Relaxed structures from a DFT study of the Σ29 (730)[001] symmetric tilt grain boundary in fcc Cu

They can include metastable forms and reference structures, such as a clean host or a free molecule. Learned potentials proposed many of the starting structures, and made any amorphous part.

One form of the boundary (Cu102), relaxed in r2SCAN:
102
Lattice="3.5757 0 0 0 13.6157 0 0 0 24.5492" pbc="T T T"
Cu 0.894 0.344 0.226
Cu 2.682 4.337 0.454
Cu 0.894 8.342 0.672
Cu 2.682 12.327 0.956
Cu 0.894 2.698 1.132
Cu 2.682 6.681 1.396
Cu 0.894 10.713 1.635
Cu 2.682 1.041 1.864
Cu 0.894 5.037 2.092
Cu 2.682 9.088 2.258
Cu 0.894 13.019 2.646
Cu 2.682 3.405 2.807
Cu 0.894 7.348 2.986
Cu 2.682 11.406 3.345
Cu 0.894 1.82 3.415
Cu 2.682 5.715 3.836
Cu 0.894 9.763 3.972
Cu 2.682 0.076 4.227
Cu 0.894 4.105 4.375
Cu 2.682 8.073 4.408
Cu 0.894 0.936 5.533
Cu 2.682 2.661 5.533
Cu 0.894 6.52 5.533
Cu 2.682 10.322 5.533
Cu 0.894 12.075 5.533
Cu 0.894 4.105 6.691
Cu 2.682 8.073 6.659
Cu 2.682 0.076 6.84
Cu 0.894 9.763 7.095
Cu 2.682 5.715 7.23
Cu 0.894 1.82 7.652
Cu 2.682 11.406 7.722
Cu 0.894 7.348 8.081
Cu 2.682 3.405 8.26
Cu 0.894 13.019 8.421
Cu 2.682 9.088 8.808
Cu 0.894 5.037 8.974
Cu 2.682 1.041 9.203
Cu 0.894 10.713 9.432
Cu 2.682 6.681 9.671
Cu 0.894 2.698 9.935
Cu 2.682 12.327 10.11
Cu 0.894 8.342 10.395
Cu 2.682 4.337 10.613
Cu 0.894 0.344 10.84
Cu 2.682 9.995 11.1
Cu 0.894 5.985 11.318
Cu 2.682 1.98 11.56
Cu 0.894 11.636 11.781
Cu 2.682 7.631 12.023
Cu 0.894 3.621 12.242
Cu 2.682 13.272 12.501
Cu 0.894 9.278 12.728
Cu 2.682 5.273 12.947
Cu 0.894 1.288 13.231
Cu 2.682 10.918 13.407
Cu 0.894 6.935 13.671
Cu 2.682 2.903 13.91
Cu 0.894 12.574 14.139
Cu 2.682 8.579 14.367
Cu 0.894 4.528 14.533
Cu 2.682 0.596 14.921
Cu 0.894 10.21 15.081
Cu 2.682 6.267 15.261
Cu 0.894 2.21 15.62
Cu 2.682 11.796 15.689
Cu 0.894 7.901 16.111
Cu 2.682 3.852 16.246
Cu 0.894 13.54 16.501
Cu 2.682 9.51 16.65
Cu 0.894 5.543 16.682
Cu 2.682 1.541 17.808
Cu 0.894 3.293 17.808
Cu 2.682 7.096 17.808
Cu 0.894 10.954 17.808
Cu 2.682 12.68 17.808
Cu 0.894 5.543 18.934
Cu 2.682 9.51 18.966
Cu 0.894 13.54 19.115
Cu 2.682 3.852 19.37
Cu 0.894 7.901 19.505
Cu 2.682 11.796 19.927
Cu 0.894 2.21 19.996
Cu 2.682 6.267 20.355
Cu 0.894 10.21 20.535
Cu 2.682 0.596 20.695
Cu 0.894 4.528 21.083
Cu 2.682 8.579 21.249
Cu 0.894 12.574 21.477
Cu 2.682 2.903 21.707
Cu 0.894 6.935 21.945
Cu 2.682 10.918 22.209
Cu 0.894 1.288 22.385
Cu 2.682 5.273 22.669
Cu 0.894 9.278 22.888
Cu 2.682 13.272 23.115
Cu 0.894 3.621 23.374
Cu 2.682 7.631 23.593
Cu 0.894 11.636 23.835
Cu 2.682 1.98 24.056
Cu 0.894 5.985 24.298
Cu 2.682 9.995 24.516

One form of the boundary (Cu100), relaxed in r2SCAN:
100
Lattice="3.5757 0 0 0 13.6157 0 0 0 24.1446" pbc="T T T"
Cu 0.894 0.334 0.269
Cu 2.682 4.296 0.533
Cu 0.894 8.372 0.616
Cu 2.682 12.35 0.924
Cu 0.894 2.637 1.288
Cu 2.682 6.693 1.373
Cu 0.894 10.75 1.562
Cu 2.682 1.02 1.976
Cu 0.894 5.032 2.086
Cu 2.682 9.13 2.176
Cu 0.894 13.028 2.673
Cu 2.682 3.332 2.89
Cu 0.894 7.373 2.923
Cu 2.682 11.446 3.292
Cu 0.894 1.722 3.748
Cu 2.682 5.735 3.791
Cu 0.894 9.794 3.888
Cu 2.682 0.098 4.283
Cu 0.894 4.125 4.316
Cu 2.682 8.116 4.322
Cu 2.682 2.548 5.444
Cu 0.894 6.56 5.444
Cu 2.682 10.373 5.444
Cu 0.894 12.184 5.444
Cu 2.682 0.098 6.606
Cu 0.894 4.125 6.573
Cu 2.682 8.116 6.567
Cu 0.894 9.794 7.001
Cu 0.894 1.722 7.141
Cu 2.682 5.735 7.098
Cu 2.682 11.446 7.597
Cu 2.682 3.332 7.999
Cu 0.894 7.373 7.966
Cu 0.894 13.028 8.215
Cu 2.682 9.13 8.713
Cu 0.894 5.032 8.803
Cu 2.682 1.02 8.912
Cu 0.894 10.75 9.326
Cu 2.682 6.693 9.516
Cu 0.894 2.637 9.601
Cu 2.682 12.35 9.964
Cu 0.894 8.372 10.273
Cu 2.682 4.296 10.356
Cu 0.894 0.334 10.619
Cu 2.682 10.041 11.009
Cu 0.894 5.974 11.114
Cu 2.682 1.948 11.278
Cu 0.894 11.667 11.683
Cu 2.682 7.641 11.847
Cu 0.894 3.575 11.952
Cu 2.682 13.281 12.342
Cu 0.894 9.32 12.605
Cu 2.682 5.244 12.688
Cu 0.894 1.266 12.997
Cu 0.894 6.923 13.445
Cu 2.682 10.978 13.36
Cu 2.682 2.865 13.635
Cu 0.894 12.596 14.049
Cu 0.894 4.486 14.248
Cu 2.682 8.584 14.158
Cu 2.682 0.588 14.746
Cu 2.682 6.243 14.995
Cu 0.894 10.284 14.962
Cu 0.894 2.17 15.364
Cu 2.682 11.894 15.82
Cu 0.894 7.881 15.863
Cu 2.682 3.821 15.96
Cu 0.894 5.5 16.394
Cu 2.682 9.491 16.388
Cu 0.894 13.518 16.355
Cu 2.682 1.432 17.517
Cu 0.894 3.243 17.517
Cu 2.682 7.056 17.517
Cu 0.894 11.068 17.517
Cu 0.894 5.5 18.639
Cu 2.682 9.491 18.645
Cu 0.894 13.518 18.678
Cu 2.682 3.821 19.073
Cu 0.894 7.881 19.171
Cu 2.682 11.894 19.213
Cu 0.894 2.17 19.669
Cu 2.682 6.243 20.038
Cu 0.894 10.284 20.071
Cu 2.682 0.588 20.288
Cu 0.894 4.486 20.785
Cu 2.682 8.584 20.875
Cu 0.894 12.596 20.985
Cu 2.682 2.865 21.399
Cu 0.894 6.923 21.588
Cu 2.682 10.978 21.673
Cu 0.894 1.266 22.037
Cu 2.682 5.244 22.345
Cu 0.894 9.32 22.428
Cu 2.682 13.281 22.692
Cu 0.894 3.575 23.081
Cu 2.682 7.641 23.186
Cu 0.894 11.667 23.351
Cu 2.682 1.948 23.755
Cu 0.894 5.974 23.919
Cu 2.682 10.041 24.024

One form of the boundary (Cu102), relaxed in r2SCAN:
102
Lattice="3.5757 0 0 0 13.6157 0 0 0 24.6021" pbc="T T T"
Cu 0.894 10.235 0.03
Cu 2.682 0.592 0.313
Cu 0.894 4.617 0.477
Cu 2.682 8.598 0.695
Cu 0.894 12.569 1.031
Cu 2.682 2.963 1.185
Cu 0.894 6.955 1.399
Cu 2.682 10.95 1.703
Cu 0.894 1.303 1.931
Cu 2.682 5.315 2.113
Cu 0.894 9.325 2.314
Cu 2.682 13.263 2.702
Cu 0.894 3.69 2.823
Cu 2.682 7.623 3.025
Cu 0.894 11.633 3.414
Cu 2.682 2.079 3.488
Cu 0.894 5.998 3.829
Cu 2.682 9.997 4.039
Cu 0.894 0.337 4.275
Cu 2.682 4.418 4.451
Cu 0.894 8.35 4.493
Cu 0.894 2.82 5.226
Cu 2.682 12.297 5.253
Cu 2.682 6.691 5.507
Cu 0.894 10.549 5.649
Cu 2.682 1.147 5.651
Cu 2.682 3.672 6.713
Cu 0.894 7.921 6.712
Cu 0.894 13.452 6.836
Cu 0.894 5.439 7.057
Cu 2.682 9.595 7.107
Cu 2.682 1.478 7.882
Cu 0.894 11.176 7.931
Cu 2.682 7.097 8.077
Cu 0.894 3.139 8.321
Cu 2.682 12.752 8.533
Cu 2.682 4.779 8.933
Cu 0.894 8.838 8.871
Cu 0.894 0.76 9.341
Cu 2.682 10.443 9.539
Cu 0.894 6.405 9.648
Cu 2.682 2.471 10.048
Cu 0.894 12.071 10.255
Cu 2.682 8.058 10.427
Cu 0.894 4.095 10.654
Cu 2.682 0.096 10.962
Cu 0.894 9.717 11.177
Cu 2.682 5.711 11.324
Cu 0.894 1.743 11.664
Cu 2.682 11.372 11.885
Cu 0.894 7.348 12.046
Cu 2.682 3.381 12.331
Cu 0.894 13.024 12.614
Cu 2.682 8.998 12.778
Cu 0.894 5.017 12.996
Cu 2.682 1.046 13.332
Cu 0.894 10.652 13.486
Cu 2.682 6.661 13.7
Cu 0.894 2.666 14.004
Cu 2.682 12.312 14.232
Cu 0.894 8.301 14.414
Cu 2.682 4.291 14.615
Cu 0.894 0.352 15.003
Cu 2.682 9.926 15.124
Cu 0.894 5.993 15.326
Cu 2.682 1.983 15.715
Cu 0.894 11.537 15.789
Cu 2.682 7.618 16.13
Cu 0.894 3.619 16.34
Cu 2.682 13.279 16.576
Cu 2.682 5.266 16.794
Cu 0.894 9.198 16.752
Cu 2.682 10.795 17.527
Cu 0.894 1.319 17.554
Cu 0.894 6.925 17.808
Cu 2.682 3.067 17.95
Cu 0.894 12.469 17.952
Cu 2.682 5.695 19.013
Cu 0.894 9.944 19.014
Cu 2.682 0.163 19.137
Cu 0.894 4.02 19.408
Cu 2.682 8.177 19.358
Cu 2.682 2.44 20.232
Cu 0.894 12.137 20.183
Cu 0.894 6.519 20.378
Cu 2.682 10.477 20.622
Cu 0.894 0.864 20.834
Cu 2.682 4.778 21.172
Cu 0.894 8.837 21.234
Cu 2.682 12.855 21.642
Cu 0.894 3.173 21.84
Cu 2.682 7.211 21.949
Cu 0.894 11.144 22.349
Cu 2.682 1.545 22.556
Cu 0.894 5.558 22.728
Cu 2.682 9.52 22.955
Cu 0.894 13.519 23.263
Cu 2.682 3.898 23.478
Cu 0.894 7.904 23.625
Cu 2.682 11.873 23.965
Cu 0.894 2.244 24.187
Cu 2.682 6.267 24.347

One form of the boundary (Cu202), relaxed in r2SCAN:
202
Lattice="7.1513 0 0 3.5757 13.6157 0 0 0 24.3316" pbc="T T T"
Cu 6.263 10.401 0.003
Cu 0.893 0.832 0.165
Cu 4.47 0.828 0.168
Cu 2.683 4.846 0.369
Cu 6.255 4.847 0.371
Cu 4.472 8.769 0.677
Cu 8.044 8.769 0.68
Cu 6.257 12.787 0.88
Cu 9.834 12.783 0.883
Cu 4.464 3.215 1.045
Cu 0.899 3.209 1.055
Cu 2.677 7.147 1.39
Cu 6.262 7.145 1.354
Cu 4.473 11.12 1.607
Cu 8.042 11.122 1.611
Cu 2.682 1.548 1.766
Cu 6.257 1.547 1.767
Cu 4.455 5.53 2.071
Cu 8.059 5.53 2.063
Cu 2.683 9.481 2.305
Cu 6.257 9.464 2.343
Cu 4.47 13.49 2.502
Cu 8.045 13.488 2.503
Cu 2.682 3.934 2.739
Cu 6.257 3.914 2.711
Cu 4.486 7.834 3.048
Cu 8.029 7.834 3.051
Cu 6.256 11.838 3.205
Cu 9.834 11.828 3.208
Cu 0.902 2.293 3.34
Cu 4.461 2.294 3.337
Cu 6.258 6.2 3.724
Cu 2.681 6.225 3.867
Cu 4.486 10.179 3.965
Cu 8.03 10.178 3.965
Cu 2.682 0.54 4.073
Cu 6.257 0.538 4.067
Cu 4.481 4.611 4.454
Cu 8.033 4.61 4.451
Cu 2.683 8.618 4.592
Cu 6.257 8.585 4.777
Cu 4.464 12.52 4.929
Cu 8.051 12.52 4.929
Cu 6.257 2.94 5.021
Cu 2.682 2.957 5.063
Cu 4.621 6.89 5.397
Cu 7.893 6.89 5.397
Cu 0.892 1.261 5.481
Cu 4.472 1.262 5.481
Cu 6.258 10.932 5.47
Cu 9.833 10.907 5.466
Cu 4.504 3.484 6.607
Cu 8.01 3.485 6.607
Cu 2.681 5.158 6.607
Cu 6.257 5.28 6.607
Cu 2.681 7.545 6.607
Cu 4.5 9.34 6.607
Cu 8.015 9.34 6.607
Cu 6.258 13.339 6.607
Cu 9.833 13.322 6.607
Cu 0.892 1.261 7.733
Cu 4.472 1.262 7.733
Cu 6.258 10.932 7.744
Cu 9.833 10.907 7.748
Cu 4.621 6.89 7.817
Cu 7.893 6.89 7.817
Cu 6.257 2.94 8.193
Cu 2.682 2.957 8.151
Cu 4.464 12.52 8.285
Cu 8.051 12.52 8.285
Cu 6.257 8.585 8.437
Cu 2.683 8.618 8.622
Cu 4.481 4.611 8.76
Cu 8.033 4.61 8.763
Cu 2.682 0.54 9.141
Cu 6.257 0.538 9.147
Cu 4.486 10.179 9.249
Cu 8.03 10.178 9.249
Cu 2.681 6.225 9.347
Cu 6.258 6.2 9.49
Cu 0.902 2.293 9.874
Cu 4.461 2.294 9.877
Cu 6.256 11.838 10.009
Cu 9.834 11.828 10.006
Cu 4.486 7.834 10.166
Cu 8.029 7.834 10.163
Cu 2.682 3.934 10.475
Cu 6.257 3.914 10.503
Cu 4.47 13.49 10.712
Cu 8.045 13.488 10.711
Cu 2.683 9.481 10.909
Cu 6.257 9.464 10.871
Cu 4.455 5.53 11.143
Cu 8.059 5.53 11.15
Cu 2.682 1.548 11.448
Cu 6.257 1.547 11.447
Cu 4.473 11.12 11.607
Cu 8.042 11.122 11.603
Cu 2.677 7.147 11.824
Cu 6.262 7.145 11.86
Cu 0.899 3.209 12.159
Cu 4.464 3.215 12.169
Cu 6.257 12.787 12.334
Cu 9.834 12.783 12.33
Cu 4.472 8.769 12.537
Cu 8.044 8.769 12.534
Cu 2.683 4.846 12.845
Cu 6.255 4.847 12.843
Cu 0.893 0.832 13.049
Cu 4.47 0.828 13.046
Cu 6.263 10.401 13.211
Cu 9.828 10.407 13.221
Cu 4.465 6.471 13.52
Cu 8.05 6.469 13.555
Cu 2.685 2.494 13.777
Cu 6.253 2.495 13.772
Cu 4.47 12.069 13.933
Cu 8.045 12.068 13.932
Cu 2.668 8.086 14.229
Cu 6.272 8.086 14.237
Cu 8.044 4.135 14.471
Cu 4.47 4.152 14.509
Cu 2.682 0.127 14.669
Cu 6.257 0.126 14.668
Cu 4.47 9.702 14.877
Cu 8.045 9.682 14.905
Cu 2.698 5.781 15.217
Cu 6.241 5.782 15.213
Cu 0.893 1.788 15.373
Cu 4.471 1.777 15.37
Cu 6.266 11.321 15.503
Cu 9.825 11.323 15.506
Cu 4.469 7.415 15.89
Cu 8.046 7.391 16.032
Cu 2.697 3.438 16.131
Cu 6.241 3.437 16.13
Cu 4.47 13.078 16.232
Cu 8.045 13.076 16.239
Cu 2.694 9.005 16.617
Cu 6.246 9.005 16.62
Cu 8.044 4.998 16.758
Cu 4.47 5.03 16.942
Cu 2.676 1.096 17.095
Cu 6.263 1.095 17.094
Cu 4.47 10.676 17.187
Cu 8.045 10.659 17.229
Cu 0.894 2.709 17.632
Cu 4.469 2.683 17.636
Cu 2.833 6.726 17.563
Cu 6.106 6.725 17.563
Cu 6.255 12.354 17.647
Cu 9.835 12.355 17.647
Cu 0.894 0.294 18.773
Cu 4.469 0.277 18.773
Cu 2.712 4.276 18.773
Cu 6.227 4.276 18.773
Cu 8.046 6.071 18.773
Cu 4.47 8.335 18.773
Cu 8.046 8.457 18.773
Cu 2.717 10.131 18.773
Cu 6.223 10.132 18.773
Cu 0.894 2.709 19.913
Cu 4.469 2.683 19.91
Cu 6.255 12.354 19.899
Cu 9.835 12.355 19.898
Cu 2.833 6.726 19.982
Cu 6.106 6.725 19.983
Cu 8.045 10.659 20.317
Cu 4.47 10.676 20.359
Cu 2.676 1.096 20.451
Cu 6.263 1.095 20.451
Cu 4.47 5.03 20.603
Cu 8.044 4.998 20.788
Cu 2.694 9.005 20.929
Cu 6.246 9.005 20.926
Cu 4.47 13.078 21.313
Cu 8.045 13.076 21.307
Cu 2.697 3.438 21.414
Cu 6.241 3.437 21.415
Cu 8.046 7.391 21.513
Cu 4.469 7.415 21.656
Cu 6.266 11.321 22.043
Cu 9.825 11.323 22.039
Cu 0.893 1.788 22.172
Cu 4.471 1.777 22.175
Cu 2.698 5.781 22.329
Cu 6.241 5.782 22.332
Cu 8.045 9.682 22.64
Cu 4.47 9.702 22.669
Cu 2.682 0.127 22.877
Cu 6.257 0.126 22.878
Cu 4.47 4.152 23.037
Cu 8.044 4.135 23.075
Cu 2.668 8.086 23.316
Cu 6.272 8.086 23.309
Cu 4.47 12.069 23.612
Cu 8.045 12.068 23.613
Cu 2.685 2.494 23.769
Cu 6.253 2.495 23.773
Cu 4.465 6.471 24.026
Cu 8.05 6.469 23.99
Cu 9.828 10.407 24.325

One form of the boundary (Cu100), relaxed in r2SCAN:
100
Lattice="3.5757 0 0 0 13.6157 0 0 0 24.0035" pbc="T T T"
Cu 2.682 7.165 0.014
Cu 0.894 11.211 0.163
Cu 2.682 1.482 0.648
Cu 0.894 5.495 0.774
Cu 2.682 9.573 0.822
Cu 0.894 13.503 1.281
Cu 2.682 3.822 1.556
Cu 0.894 7.873 1.573
Cu 2.682 11.904 1.861
Cu 0.894 2.174 2.348
Cu 2.682 6.214 2.396
Cu 0.894 10.245 2.491
Cu 2.682 0.567 3.035
Cu 0.894 4.608 3.089
Cu 2.682 8.634 3.076
Cu 0.894 12.55 3.63
Cu 2.682 2.86 3.914
Cu 0.894 6.919 3.937
Cu 2.682 10.864 4.064
Cu 0.894 1.215 5.225
Cu 0.894 3.692 5.225
Cu 2.682 5.374 5.225
Cu 2.682 7.833 5.225
Cu 0.894 9.491 5.225
Cu 2.682 13.081 5.225
Cu 2.682 10.864 6.386
Cu 2.682 2.86 6.537
Cu 0.894 6.919 6.513
Cu 0.894 12.55 6.82
Cu 2.682 0.567 7.416
Cu 0.894 4.608 7.361
Cu 2.682 8.634 7.375
Cu 0.894 10.245 7.959
Cu 0.894 2.174 8.102
Cu 2.682 6.214 8.055
Cu 2.682 11.904 8.59
Cu 2.682 3.822 8.895
Cu 0.894 7.873 8.878
Cu 0.894 13.503 9.17
Cu 2.682 9.573 9.629
Cu 0.894 5.495 9.677
Cu 2.682 1.482 9.803
Cu 0.894 11.211 10.288
Cu 2.682 7.165 10.437
Cu 0.894 3.105 10.499
Cu 2.682 12.821 10.921
Cu 2.682 4.769 11.246
Cu 0.894 8.847 11.207
Cu 0.894 0.795 11.531
Cu 0.894 6.451 12.016
Cu 2.682 10.511 11.954
Cu 2.682 2.405 12.165
Cu 0.894 12.133 12.65
Cu 0.894 4.043 12.824
Cu 2.682 8.12 12.776
Cu 2.682 0.113 13.283
Cu 2.682 5.743 13.574
Cu 0.894 9.793 13.558
Cu 0.894 1.712 13.863
Cu 2.682 11.442 14.35
Cu 0.894 7.402 14.397
Cu 2.682 3.37 14.493
Cu 0.894 13.048 15.036
Cu 0.894 4.982 15.077
Cu 2.682 9.008 15.091
Cu 2.682 1.066 15.632
Cu 2.682 6.697 15.939
Cu 0.894 10.756 15.915
Cu 0.894 2.751 16.066
Cu 0.894 0.535 17.227
Cu 2.682 4.125 17.227
Cu 0.894 5.783 17.227
Cu 0.894 8.242 17.227
Cu 2.682 9.923 17.227
Cu 2.682 12.401 17.227
Cu 0.894 2.751 18.388
Cu 2.682 6.697 18.515
Cu 0.894 10.756 18.539
Cu 2.682 1.066 18.822
Cu 0.894 4.982 19.377
Cu 2.682 9.008 19.363
Cu 0.894 13.048 19.418
Cu 2.682 3.37 19.961
Cu 0.894 7.402 20.057
Cu 2.682 11.442 20.104
Cu 0.894 1.712 20.592
Cu 2.682 5.743 20.88
Cu 0.894 9.793 20.896
Cu 2.682 0.113 21.171
Cu 0.894 4.043 21.631
Cu 2.682 8.12 21.678
Cu 0.894 12.133 21.804
Cu 2.682 2.405 22.289
Cu 0.894 6.451 22.439
Cu 2.682 10.511 22.5
Cu 0.894 0.795 22.923
Cu 2.682 4.769 23.208
Cu 0.894 8.847 23.247
Cu 2.682 12.821 23.533
Cu 0.894 3.105 23.955

The cleaved cell (Cu100), relaxed in r2SCAN:
100
Lattice="3.5757 0 0 0 13.6157 0 0 0 37.1446" pbc="T T F"
Cu 2.682 10.505 6.687
Cu 0.894 6.537 6.893
Cu 0.894 12.105 7.312
Cu 2.682 8.141 7.504
Cu 0.894 4.162 7.701
Cu 2.682 0.112 7.933
Cu 0.894 9.751 8.163
Cu 2.682 5.762 8.34
Cu 0.894 1.761 8.523
Cu 2.682 11.427 8.915
Cu 0.894 7.445 9.132
Cu 2.682 3.378 9.188
Cu 0.894 13.086 9.572
Cu 2.682 9.093 9.854
Cu 0.894 5.054 9.987
Cu 2.682 1.085 10.214
Cu 0.894 10.732 10.56
Cu 2.682 6.705 10.725
Cu 0.894 2.691 10.874
Cu 2.682 12.367 11.247
Cu 0.894 8.367 11.472
Cu 2.682 4.319 11.588
Cu 0.894 0.367 11.921
Cu 2.682 10.022 12.214
Cu 0.894 5.977 12.332
Cu 2.682 1.975 12.563
Cu 0.894 11.662 12.931
Cu 2.682 7.634 13.075
Cu 0.894 3.587 13.218
Cu 2.682 13.283 13.619
Cu 0.894 9.306 13.825
Cu 2.682 5.245 13.928
Cu 0.894 1.271 14.276
Cu 2.682 10.963 14.593
Cu 0.894 6.917 14.679
Cu 2.682 2.868 14.907
Cu 0.894 12.586 15.312
Cu 2.682 8.579 15.4
Cu 0.894 4.487 15.504
Cu 2.682 0.582 16.02
Cu 2.682 6.244 16.238
Cu 0.894 10.271 16.206
Cu 0.894 2.167 16.631
Cu 0.894 7.876 17.108
Cu 2.682 11.877 17.081
Cu 2.682 3.828 17.219
Cu 0.894 5.503 17.644
Cu 2.682 9.481 17.646
Cu 0.894 13.508 17.622
Cu 2.682 1.418 18.807
Cu 0.894 3.243 18.768
Cu 2.682 7.056 18.765
Cu 0.894 11.045 18.787
Cu 0.894 5.504 19.885
Cu 2.682 9.474 19.914
Cu 0.894 13.482 19.949
Cu 2.682 3.821 20.312
Cu 0.894 7.871 20.443
Cu 2.682 11.861 20.498
Cu 0.894 2.151 20.906
Cu 2.682 6.242 21.294
Cu 0.894 10.259 21.363
Cu 2.682 0.568 21.545
Cu 0.894 4.482 22.017
Cu 2.682 8.569 22.159
Cu 0.894 12.569 22.266
Cu 2.682 2.86 22.622
Cu 0.894 6.908 22.866
Cu 2.682 10.946 22.982
Cu 0.894 1.259 23.28
Cu 2.682 5.243 23.594
Cu 0.894 9.293 23.737
Cu 2.682 13.268 23.949
Cu 0.894 3.59 24.301
Cu 2.682 7.628 24.483
Cu 0.894 11.645 24.645
Cu 2.682 1.969 24.97
Cu 0.894 5.978 25.205
Cu 2.682 10.005 25.362
Cu 0.894 0.345 25.65
Cu 2.682 4.334 25.924
Cu 0.894 8.354 26.106
Cu 2.682 12.351 26.333
Cu 0.894 2.692 26.634
Cu 2.682 6.714 26.838
Cu 0.894 10.731 27.012
Cu 2.682 1.058 27.309
Cu 0.894 5.084 27.55
Cu 2.682 9.086 27.715
Cu 0.894 13.012 28.058
Cu 2.682 3.435 28.246
Cu 0.894 7.39 28.509
Cu 2.682 11.403 28.692
Cu 0.894 1.736 28.998
Cu 2.682 5.768 29.203
Cu 0.894 9.769 29.301
Cu 2.682 0.137 29.585
Cu 0.894 4.114 29.827
Cu 2.682 8.171 29.952
Cu 2.682 2.503 30.458

The cleaved cell (Cu100), relaxed in r2SCAN:
100
Lattice="3.5757 0 0 0 13.6157 0 0 0 37.1446" pbc="T T F"
Cu 2.682 0.18 6.574
Cu 0.894 9.853 6.873
Cu 2.682 5.863 7.011
Cu 0.894 1.797 7.172
Cu 2.682 11.457 7.454
Cu 0.894 7.474 7.638
Cu 2.682 3.452 7.766
Cu 0.894 13.065 8.067
Cu 2.682 9.096 8.333
Cu 0.894 5.078 8.451
Cu 2.682 1.132 8.78
Cu 0.894 10.78 9.106
Cu 2.682 6.764 9.249
Cu 0.894 2.769 9.429
Cu 2.682 12.423 9.788
Cu 0.894 8.416 9.993
Cu 2.682 4.385 10.122
Cu 0.894 0.42 10.451
Cu 2.682 10.064 10.732
Cu 0.894 6.019 10.846
Cu 2.682 2.032 11.104
Cu 0.894 11.709 11.455
Cu 2.682 7.677 11.586
Cu 0.894 3.645 11.761
Cu 2.682 13.336 12.158
Cu 0.894 9.354 12.35
Cu 2.682 5.294 12.464
Cu 0.894 1.322 12.815
Cu 2.682 11.007 13.115
Cu 0.894 6.957 13.198
Cu 2.682 2.917 13.447
Cu 0.894 12.631 13.832
Cu 2.682 8.619 13.906
Cu 0.894 4.538 14.041
Cu 2.682 0.633 14.553
Cu 0.894 10.317 14.724
Cu 2.682 6.29 14.767
Cu 0.894 2.218 15.166
Cu 0.894 7.922 15.614
Cu 2.682 11.923 15.594
Cu 2.682 3.88 15.754
Cu 0.894 13.554 16.143
Cu 0.894 5.556 16.177
Cu 2.682 9.522 16.154
Cu 2.682 1.465 17.348
Cu 0.894 3.293 17.3
Cu 2.682 7.106 17.291
Cu 0.894 11.094 17.301
Cu 0.894 5.546 18.416
Cu 2.682 9.528 18.42
Cu 0.894 13.526 18.47
Cu 2.682 3.863 18.846
Cu 0.894 7.922 18.947
Cu 2.682 11.908 19.021
Cu 0.894 2.193 19.432
Cu 2.682 6.289 19.809
Cu 0.894 10.306 19.875
Cu 2.682 0.61 20.069
Cu 0.894 4.522 20.548
Cu 2.682 8.621 20.663
Cu 0.894 12.614 20.785
Cu 2.682 2.9 21.155
Cu 0.894 6.959 21.369
Cu 2.682 10.991 21.498
Cu 0.894 1.301 21.804
Cu 2.682 5.287 22.108
Cu 0.894 9.336 22.253
Cu 2.682 13.306 22.473
Cu 0.894 3.62 22.832
Cu 2.682 7.671 22.98
Cu 0.894 11.679 23.161
Cu 2.682 2.001 23.505
Cu 0.894 6.015 23.706
Cu 2.682 10.039 23.877
Cu 0.894 0.383 24.161
Cu 2.682 4.362 24.43
Cu 0.894 8.392 24.603
Cu 2.682 12.376 24.839
Cu 0.894 2.709 25.17
Cu 2.682 6.748 25.316
Cu 0.894 10.74 25.536
Cu 2.682 1.09 25.856
Cu 0.894 5.095 26.044
Cu 2.682 9.111 26.25
Cu 0.894 13.094 26.515
Cu 2.682 3.437 26.767
Cu 0.894 7.478 26.958
Cu 2.682 11.456 27.184
Cu 0.894 1.762 27.567
Cu 2.682 5.841 27.651
Cu 0.894 9.767 27.942
Cu 2.682 0.149 28.205
Cu 0.894 4.164 28.353
Cu 2.682 8.149 28.62
Cu 0.894 12.123 28.786
Cu 2.682 2.508 29.112
Cu 0.894 6.508 29.25
Cu 2.682 10.523 29.411
Cu 2.682 4.888 29.921
Cu 0.894 3.339 30.571
